Relaxed crystal structures

TcPoS (F-43m), relaxed in r2SCAN:
{"group": "F-43m", "cell": {"a": 10.338}, "sites": [["Tc", "16e", 0.0945, 0.0945, 0.0945], ["Po", "16e", 0.3731, 0.3731, 0.3731], ["S", "16e", 0.875, 0.875, 0.875]]}

RePoS (F-43m), relaxed in r2SCAN:
{"group": "F-43m", "cell": {"a": 10.344}, "sites": [["Re", "16e", 0.0949, 0.0949, 0.0949], ["Po", "16e", 0.3741, 0.3741, 0.3741], ["S", "16e", 0.874, 0.874, 0.874]]}

ThSiS (I4/mmm), relaxed in r2SCAN:
{"group": "I4/mmm", "cell": {"a": 3.91, "c": 17.222}, "sites": [["Th", "4e", 0, 0, 0.137], ["Si", "4c", 0, 0.5, 0], ["S", "4e", 0, 0, 0.3117]]}

ThSiS (Imm2), relaxed in r2SCAN:
{"group": "Imm2", "cell": {"a": 3.901, "b": 17.112, "c": 3.968}, "sites": [["Th", "4d", 0, 0.1367, 0], ["Si", "2a", 0, 0, 0.5157], ["Si", "2b", 0, 0.5, 0.4203], ["S", "4d", 0, 0.3119, -0.0016]]}

LaSbS (P4/nmm), relaxed in r2SCAN:
{"group": "P4/nmm", "origin": 1, "cell": {"a": 4.196, "c": 9.085}, "sites": [["La", "2c", 0, 0.5, 0.307], ["Sb", "2a", 0, 0, 0], ["S", "2c", 0, 0.5, 0.6281]]}

YSbS (P4/nmm), relaxed in r2SCAN:
{"group": "P4/nmm", "origin": 1, "cell": {"a": 4.075, "c": 8.647}, "sites": [["Y", "2c", 0, 0.5, 0.3079], ["Sb", "2a", 0, 0, 0], ["S", "2c", 0, 0.5, 0.6252]]}

LaBiS (P4/nmm), relaxed in r2SCAN:
{"group": "P4/nmm", "origin": 1, "cell": {"a": 4.299, "c": 9.142}, "sites": [["La", "2c", 0, 0.5, 0.3129], ["Bi", "2a", 0, 0, 0], ["S", "2c", 0, 0.5, 0.6276]]}

LaSbS (I4/mmm), relaxed in r2SCAN:
{"group": "I4/mmm", "cell": {"a": 4.19, "c": 18.237}, "sites": [["La", "4e", 0, 0, 0.1537], ["Sb", "4c", 0, 0.5, 0], ["S", "4e", 0, 0, 0.3135]]}

ThSnS (I4/mmm), relaxed in r2SCAN:
{"group": "I4/mmm", "cell": {"a": 4.113, "c": 17.669}, "sites": [["Th", "4e", 0, 0, 0.1491], ["Sn", "4c", 0, 0.5, 0], ["S", "4e", 0, 0, 0.3125]]}

LaSbS (Imm2), relaxed in r2SCAN:
{"group": "Imm2", "cell": {"a": 4.19, "b": 18.211, "c": 4.202}, "sites": [["La", "4d", 0, 0.1539, 0], ["Sb", "2a", 0, 0, 0.5032], ["Sb", "2b", 0, 0.5, 0.4756], ["S", "4d", 0, 0.3135, -0.001]]}
